Relaxed structures: PbBi2Te4 on WSe2

In the stack, the two sheets are strained by up to about 3% to share a cell.

The stack (Bi8Pb4Se14Te16W7), relaxed in r2SCAN+rVV10:
49
Lattice="8.8006 0 0 4.4003 7.6216 0 0 0 32.2735" pbc="T T F"
Se 3.773 0.728 7.007
Se 9.43 1.814 7.008
Se 6.284 2.904 7.008
Se 3.143 3.991 7.009
Se 8.801 5.08 7.002
Se 5.656 6.17 7.007
Se 11.316 7.259 7.008
W 8.8 0.001 8.669
W 5.659 1.089 8.668
W 2.514 2.177 8.67
W 8.171 3.265 8.662
W 5.028 4.357 8.669
W 10.687 5.443 8.664
W 7.544 6.534 8.66
Se 3.776 0.722 10.327
Se 9.428 1.816 10.331
Se 6.285 2.908 10.329
Se 3.141 3.992 10.334
Se 8.797 5.079 10.31
Se 5.663 6.173 10.325
Se 11.314 7.255 10.33
Te 2.508 1.443 13.925
Te 6.912 1.44 13.924
Te 4.706 5.246 13.926
Te 9.116 5.254 13.94
Bi 0.31 0.171 15.619
Bi 4.71 0.171 15.622
Bi 2.512 3.981 15.623
Bi 6.909 3.979 15.622
Te 4.711 2.711 17.655
Te 9.109 2.709 17.655
Te 6.91 6.522 17.654
Te 11.311 6.521 17.655
Pb 2.51 1.44 19.609
Pb 6.911 1.44 19.608
Pb 4.71 5.251 19.608
Pb 9.111 5.251 19.609
Te 0.31 0.17 21.561
Te 4.71 0.17 21.56
Te 2.51 3.981 21.56
Te 6.91 3.981 21.561
Bi 4.711 2.71 23.599
Bi 9.111 2.71 23.598
Bi 6.911 6.521 23.598
Bi 11.311 6.521 23.598
Te 2.51 1.44 25.286
Te 6.91 1.44 25.287
Te 4.71 5.251 25.286
Te 9.111 5.251 25.286
